Relaxed crystal structures

RhTe2 (Pa-3), relaxed in optB88-vdW:
{"group": "Pa-3", "cell": {"a": 6.553}, "sites": [["Rh", "4a", 0, 0, 0], ["Te", "8c", 0.3682, 0.3682, 0.3682]]}

IrTe2 (Pnnm), relaxed in r2SCAN+rVV10:
{"group": "Pnnm", "cell": {"a": 5.505, "b": 6.425, "c": 4.088}, "sites": [["Ir", "2a", 0, 0, 0], ["Te", "4g", 0.2297, 0.3654, 0]]}

CuTe2 (Pa-3), relaxed in LDA:
{"group": "Pa-3", "cell": {"a": 6.449}, "sites": [["Cu", "4a", 0, 0, 0], ["Te", "8c", 0.373, 0.373, 0.373]]}

IrTe2 (P-3m1), relaxed in optB88-vdW:
{"group": "P-3m1", "cell": {"a": 3.984, "c": 5.515}, "sites": [["Ir", "1a", 0, 0, 0], ["Te", "2d", "1/3", "2/3", 0.2519]]}

TaTe2 (C2/m), relaxed in optB88-vdW:
{"group": "C2/m", "cell": {"a": 14.974, "b": 3.686, "c": 9.534, "beta": 111.4}, "sites": [["Ta", "2a", 0, 0, 0], ["Ta", "4i", 0.3613, 0, 0.7102], ["Te", "4i", 0.0056, 0, 0.3074], ["Te", "4i", 0.2955, 0, 0.3798], ["Te", "4i", 0.3521, 0, 0.9866]]}
